Relaxed structures: C2/c SrAl4O7(110) on Fm-3m MgS(100)

2 cells of SrAl4O7(110) on 6 of MgS(100), with [1-12] along [01-3]; the film is strained by −0.7% and −4.9% in the plane and +3.1% along its normal. The learned potential PET-MAD placed the film on the substrate, for up to three pairs of terminations. DFT then relaxed up to 6 Å on each side of the interface, with the rest of the substrate held and the rest of the film rigid, and the same atoms of each slab alone.

The interface (48 Al, 42 Mg, 84 O, 42 S and 12 Sr atoms), relaxed in r2SCAN+rVV10:
228
Lattice="3.6629 7.3259 0 -7.3259 7.3259 0 0 0 53.76" pbc="T T F"
S -1.833 5.491 7.281
S 1.83 5.491 7.281
S -5.496 9.153 7.281
S -1.833 9.153 7.281
S 1.83 9.153 7.281
S -1.833 12.816 7.281
Mg -0.003 3.662 7.465
Mg -3.666 7.325 7.465
Mg -0.003 7.325 7.465
Mg 3.66 7.325 7.465
Mg -3.666 10.988 7.465
Mg -0.003 10.988 7.465
Mg -1.832 5.494 9.892
Mg 1.831 5.494 9.892
Mg -5.495 9.156 9.892
Mg -1.832 9.156 9.892
Mg 1.831 9.156 9.892
Mg -1.832 12.819 9.892
S -0.001 3.66 9.972
S -3.664 7.323 9.972
S -0.001 7.323 9.972
S 3.662 7.323 9.972
S -3.664 10.986 9.972
S -0.001 10.986 9.972
Mg 0 0 12.536
S -1.831 1.832 12.536
Mg -3.663 3.663 12.536
Mg 0 3.663 12.536
S -5.494 5.494 12.536
S -1.831 5.494 12.536
S 1.832 5.494 12.536
Mg -3.663 7.326 12.536
Mg 0 7.326 12.536
S -5.494 9.157 12.536
S -1.832 9.157 12.536
Mg -3.663 10.989 12.536
S 0 0 15.126
Mg -1.831 1.832 15.126
S -3.663 3.663 15.126
S 0 3.663 15.126
Mg -5.494 5.494 15.126
Mg -1.831 5.494 15.126
Mg 1.832 5.494 15.126
S -3.663 7.326 15.126
S 0 7.326 15.126
Mg -5.494 9.157 15.126
Mg -1.832 9.157 15.126
S -3.663 10.989 15.126
Mg 0 0 17.716
S -1.831 1.832 17.716
Mg -3.663 3.663 17.716
Mg 0 3.663 17.716
S -5.494 5.494 17.716
S -1.831 5.494 17.716
S 1.832 5.494 17.716
Mg -3.663 7.326 17.716
Mg 0 7.326 17.716
S -5.494 9.157 17.716
S -1.832 9.157 17.716
Mg -3.663 10.989 17.716
S 0.022 3.675 20.163
Mg -5.472 9.138 20.241
Mg -1.867 1.872 20.289
S -3.669 3.674 20.299
Mg -1.888 5.53 20.315
Mg 1.878 5.467 20.309
S 0 7.353 20.306
Mg -1.814 9.196 20.293
S -3.646 14.631 20.346
S -3.668 7.367 20.443
S -3.662 10.936 20.38
Mg -1.818 12.754 20.398
Mg -0.078 3.729 22.524
S -1.764 1.953 22.816
Mg 0.217 7.386 22.829
S 1.766 5.399 22.916
S -1.705 5.634 22.877
Mg 3.489 7.186 22.891
S -5.649 9.249 22.93
S -1.82 12.715 22.997
Mg -3.758 7.28 23.158
S -1.827 9.151 23.285
Mg -3.757 10.998 23.438
Mg -3.306 3.856 23.552
O 0.485 7.574 24.888
O 3.531 7.423 25.041
Al -6.059 8.502 24.987
O -4.593 7.553 25.102
Al -1.033 8.374 25.233
O -2.715 4.09 25.411
O -3.933 11.102 25.38
Sr -0.515 5.263 25.726
Al 1.948 7.554 25.899
Sr -2.286 12.711 25.937
O -1.954 7.139 25.995
O 1.136 2.322 26.312
O -0.804 9.606 26.446
Al -3.555 7.455 26.511
O -1.59 1.778 26.816
Al -2.88 3.052 26.759
Al -4.582 10.386 26.792
O 1.587 6.251 27.006
O -3.504 9.046 27.266
O -4.327 6.302 27.501
Al -0.092 2.403 27.626
Al -1.937 9.714 27.797
O -0.492 4.069 27.92
O -2.302 11.38 28.046
O -5.054 11.079 28.317
O -3.166 3.661 28.374
Al 1.88 5.431 28.507
Al -3.648 5.297 28.701
O 0.346 1.552 29.044
O -1.4 8.832 29.139
O -2.083 6.005 29.193
O -3.886 13.389 29.154
Al -0.868 4.746 29.496
Al -2.713 12.117 29.556
O 0.727 5.495 29.909
Al -0.165 0.254 30.052
O -4.747 5.347 30.103
Al -1.995 7.531 30.071
Sr -5.134 9.732 30.525
Sr 0.36 9.732 30.525
O -3.547 7.814 30.781
O 1.948 7.814 30.781
O -1.409 3.938 30.945
O -3.241 11.264 30.945
Al -4.712 6.635 31.336
Al 0.783 6.635 31.336
O -6.294 7.364 31.327
O -0.8 7.364 31.327
O 0.692 2.746 32.54
Al -0.889 3.475 32.531
O -1.139 10.071 32.54
Al -2.721 10.801 32.531
O -4.191 6.17 32.921
O 1.303 6.17 32.921
O -2.054 2.296 33.086
O -3.886 9.622 33.086
Sr -2.299 7.704 33.343
Sr 3.196 7.704 33.343
Al -5.438 9.872 33.811
Al 0.056 9.872 33.811
O -0.82 4.681 33.854
O -2.652 12.006 33.854
Al -4.705 5.33 34.337
Al 0.789 5.33 34.337
O -3.506 4.072 34.69
O 1.989 4.072 34.69
O -5.999 8.588 34.801
O -0.505 8.588 34.801
Al -1.936 4.735 35.246
Al -3.767 12.061 35.246
O -2.336 6.394 35.52
O 3.158 6.394 35.52
O -5.067 6.03 35.882
O 0.428 6.03 35.882
Al -5.467 7.689 36.155
Al 0.028 7.689 36.155
O -1.404 3.837 36.6
O -3.235 11.163 36.6
O -3.897 8.353 36.71
O 1.598 8.353 36.71
Al -2.698 7.094 37.064
Al 2.796 7.094 37.064
O -6.583 7.745 37.547
O -1.089 7.745 37.547
Al -1.965 2.553 37.59
Al -3.796 9.879 37.59
Sr 0.39 4.72 38.059
Sr -1.442 12.046 38.059
O -5.349 10.128 38.316
O 0.146 10.128 38.316
O -3.211 6.253 38.48
O 2.283 6.253 38.48
Al 0.812 1.624 38.87
O -0.77 2.353 38.861
Al -1.02 8.95 38.87
O -2.602 9.679 38.861
O -1.109 5.06 40.074
Al -2.691 5.79 40.065
Al 2.803 5.79 40.065
O -2.941 12.386 40.074
O -5.993 8.484 40.455
O -0.499 8.484 40.455
O -3.856 4.611 40.62
O 1.638 4.611 40.62
Sr -2.269 2.693 40.877
Sr -4.101 10.019 40.877
Al 0.086 4.88 41.342
Al -1.745 12.205 41.342
O -2.633 6.999 41.398
O 2.862 6.999 41.398
Al -6.517 7.66 41.882
Al -1.022 7.66 41.882
O -5.317 6.401 42.223
O 0.177 6.401 42.223
O -0.499 3.606 42.331
O -2.33 10.932 42.331
Al -3.754 7.07 42.8
Al 1.74 7.07 42.8
O -4.207 8.741 43.025
O 1.288 8.741 43.025
O 0.381 1.041 43.42
O -1.451 8.367 43.42
Al -0.028 2.696 43.684
Al -1.86 10.022 43.684
O -3.243 6.136 44.149
O 2.252 6.136 44.149
O 1.48 3.359 44.411
O -0.352 10.685 44.411
Al -4.699 9.288 44.621
Al 0.796 9.288 44.621
O -1.214 2.735 45.061
O -3.046 10.06 45.061
Al -3.952 4.972 45.209
Al 1.542 4.972 45.209
Sr -7.153 7.307 45.737
Sr -1.659 7.307 45.737
O -0.051 5.253 45.837
O -1.883 12.579 45.837
O -5.079 8.275 45.908
O 0.416 8.275 45.908
Al -1.308 4.163 46.007
Al -3.139 11.489 46.007
O -2.75 4.865 46.49
O -4.582 12.191 46.49

The strained slab of C2/c SrAl4O7(110) alone (48 Al, 84 O and 12 Sr atoms), relaxed in r2SCAN+rVV10:
144
Lattice="3.6629 7.3259 0 -7.3259 7.3259 0 0 0 35.84" pbc="T T F"
O -4.65 7.571 7.131
O 0.846 7.569 7.133
Al -6.087 8.259 7.633
Al -0.593 8.258 7.632
O -2.317 4.149 7.717
O -4.159 11.479 7.72
O -1.853 7.173 7.783
O -3.684 14.5 7.788
Sr -0.248 5.117 7.877
Sr -2.091 12.448 7.879
Al -3.447 7.459 8.41
Al 2.047 7.459 8.414
O 1.146 2.367 8.568
O -0.684 9.693 8.565
Al -2.695 3.144 9.008
Al -4.528 10.47 9.01
O -1.55 1.747 9.213
O -3.38 9.074 9.208
O -4.162 6.299 9.475
O 1.332 6.299 9.479
Al -0.042 2.413 9.937
Al -1.872 9.741 9.935
O -0.464 4.065 10.197
O -2.297 11.392 10.195
O -3.2 3.691 10.596
O -5.03 11.016 10.599
Al -3.64 5.364 10.821
Al 1.855 5.363 10.823
O 0.427 1.5 11.288
O -1.406 8.827 11.287
O -2.077 6.032 11.396
O -3.909 13.357 11.396
Al -0.878 4.773 11.74
Al -2.71 12.098 11.739
O -4.763 5.431 12.222
O 0.732 5.43 12.224
Al -0.158 0.226 12.28
Al -1.989 7.552 12.28
Sr -5.128 9.737 12.745
Sr 0.367 9.737 12.745
O -3.54 7.819 13.001
O 1.954 7.819 13.001
O -1.403 3.944 13.165
O -3.234 11.27 13.165
O -6.288 7.369 13.546
O -0.793 7.369 13.546
Al -4.706 6.64 13.556
Al 0.789 6.64 13.556
O 0.699 2.751 14.76
Al -0.883 3.481 14.751
O -1.133 10.077 14.76
Al -2.715 10.807 14.751
O -4.185 6.175 15.14
O 1.31 6.175 15.14
O -2.048 2.301 15.305
O -3.879 9.627 15.305
Sr -2.292 7.71 15.562
Sr 3.202 7.71 15.562
Al -5.432 9.877 16.03
Al 0.063 9.877 16.03
O -0.814 4.686 16.073
O -2.645 12.012 16.073
Al -4.699 5.336 16.557
Al 0.796 5.336 16.557
O -3.499 4.077 16.909
O 1.995 4.077 16.909
O -5.993 8.593 17.02
O -0.498 8.593 17.02
Al -1.93 4.741 17.465
Al -3.761 12.066 17.465
O -2.33 6.399 17.739
O 3.165 6.399 17.739
O -5.061 6.036 18.101
O 0.434 6.036 18.101
Al -5.46 7.694 18.375
Al 0.034 7.695 18.375
O -1.397 3.842 18.82
O -3.229 11.168 18.82
O -3.89 8.358 18.93
O 1.604 8.358 18.93
Al -2.692 7.1 19.284
Al 2.803 7.1 19.284
Al -1.959 2.558 19.809
O -6.577 7.75 19.767
O -1.082 7.75 19.767
Al -3.79 9.884 19.809
Sr 0.396 4.726 20.279
Sr -1.435 12.052 20.279
O -5.342 10.134 20.535
O 0.152 10.134 20.535
O -3.205 6.259 20.699
O 2.29 6.258 20.699
O -0.764 2.358 21.081
Al -6.507 8.955 21.09
Al -1.013 8.955 21.09
O -2.595 9.684 21.081
O -1.103 5.066 22.294
Al -2.685 5.795 22.285
Al 2.81 5.795 22.285
O -2.935 12.391 22.294
O -5.987 8.49 22.675
O -0.492 8.49 22.675
O -3.85 4.616 22.84
O 1.645 4.616 22.84
Sr -2.263 2.698 23.097
Sr -4.094 10.024 23.097
Al 0.093 4.885 23.561
O -2.626 7.004 23.617
O 2.868 7.004 23.617
Al -1.739 12.211 23.561
Al -6.51 7.665 24.102
Al -1.016 7.665 24.102
O -5.311 6.406 24.443
O 0.183 6.406 24.443
O -0.492 3.611 24.551
O -2.324 10.937 24.551
Al -3.748 7.076 25.02
Al 1.746 7.076 25.02
O -4.2 8.746 25.244
O 1.294 8.746 25.244
O 0.387 1.046 25.64
O -1.445 8.372 25.64
Al -0.022 2.702 25.904
Al -1.853 10.028 25.904
O -3.236 6.141 26.368
O 2.258 6.141 26.368
O 1.486 3.364 26.63
O -0.345 10.69 26.63
Al -4.692 9.293 26.841
Al 0.802 9.293 26.841
O -1.208 2.74 27.28
O -3.039 10.066 27.28
Al -3.946 4.978 27.429
Al 1.548 4.978 27.429
Sr -7.147 7.312 27.956
Sr -1.652 7.312 27.956
O -0.045 5.258 28.056
O -5.072 8.28 28.128
O 0.422 8.28 28.128
O -1.877 12.584 28.056
Al -1.301 4.169 28.227
Al -3.133 11.495 28.227
O -2.744 4.871 28.71
O -4.575 12.197 28.71
